Relaxed crystal structures

LiInGe (F-43m), relaxed in r2SCAN:
{"group": "F-43m", "cell": {"a": 6.32}, "sites": [["In", "4a", 0, 0, 0], ["Li", "4b", 0.5, 0.5, 0.5], ["Ge", "4c", 0.25, 0.25, 0.25]]}

LiIn2GeSb (I212121), no spin, relaxed in r2SCAN:
{"group": "I2_12_12_1", "cell": {"a": 6.455, "b": 6.44, "c": 12.895}, "sites": [["Ge", "4c", 0, 0.25, 0.1272], ["Sb", "4c", 0, 0.25, 0.6197], ["In", "4a", 0.7693, 0, 0.25], ["In", "4b", 0.25, 0.0407, 0], ["Li", "4a", 0.2359, 0, 0.25]]}

Li2In3AlGe2Sb2 (C2), relaxed in r2SCAN:
{"group": "I2", "cell": {"a": 6.353, "b": 6.34, "c": 12.652, "beta": 89.63}, "sites": [["Al", "2a", 0, 0.04, 0], ["In", "2b", 0, 0.9635, 0.5], ["In", "4c", 0.5209, 0.0094, 0.25], ["Li", "4c", 0.987, 0.0066, 0.2562], ["Ge", "4c", 0.7644, 0.2482, 0.1218], ["Sb", "4c", 0.7431, 0.2691, 0.6153]]}

LiIn3AlGeSb3 (Cm), relaxed in r2SCAN:
{"group": "Cm", "cell": {"a": 9.011, "b": 9.139, "c": 7.841, "beta": 125.47}, "sites": [["Ge", "2a", 0.0165, 0, 0.011], ["Sb", "2a", 0.494, 0, 0.014], ["Sb", "4b", 0.4947, 0.2408, 0.4907], ["Al", "2a", 0.3558, 0, 0.2434], ["In", "2a", 0.8876, 0, 0.2441], ["In", "4b", 0.8866, 0.2369, 0.7677], ["Li", "2a", 0.6448, 0, 0.7714]]}

LiIn3AlSnSb3 (Cm), relaxed in r2SCAN:
{"group": "Cm", "cell": {"a": 9.193, "b": 9.244, "c": 7.949, "beta": 125.05}, "sites": [["Sn", "2a", 0.0165, 0, 0.011], ["Sb", "2a", 0.4859, 0, 0.0088], ["Sb", "4b", 0.4865, 0.2423, 0.4892], ["Al", "2a", 0.3702, 0, 0.2534], ["In", "2a", 0.8694, 0, 0.241], ["In", "4b", 0.8691, 0.2457, 0.7556], ["Li", "2a", 0.632, 0, 0.7659]]}

LiIn3AlGeSb3 (Pmn21), relaxed in r2SCAN:
{"group": "Pmn2_1", "cell": {"a": 9.023, "b": 7.777, "c": 7.388}, "sites": [["Al", "2a", 0, 0.8442, 0.02], ["In", "2a", 0, 0.1393, 0.5028], ["In", "4b", 0.2688, 0.3197, 1.0021], ["Ge", "2a", 0, 0.8299, 0.357], ["Sb", "2a", 0, 0.1602, 0.8881], ["Sb", "4b", 0.2606, 0.3254, 0.3908], ["Li", "2a", 0, 0.4979, 0.2121]]}

LiIn3AlGeSb3 (P1), relaxed in r2SCAN:
{"group": "P1", "cell": {"a": 6.422, "b": 6.391, "c": 7.862, "alpha": 113.89, "beta": 114.3, "gamma": 90.05}, "sites": [["Ge", "1a", 0.0165, 0.0165, 0.011], ["Sb", "1a", 0.4938, 0.4792, 0.0015], ["Sb", "1a", 0.2507, 0.7257, 0.4919], ["Sb", "1a", 0.7386, 0.2564, 0.4927], ["Al", "1a", 0.3575, 0.356, 0.2394], ["In", "1a", 0.8769, 0.8778, 0.2337], ["In", "1a", 0.6483, 0.104, 0.7571], ["In", "1a", 0.1179, 0.6454, 0.7669], ["Li", "1a", 0.3614, 0.8741, 0.2417]]}
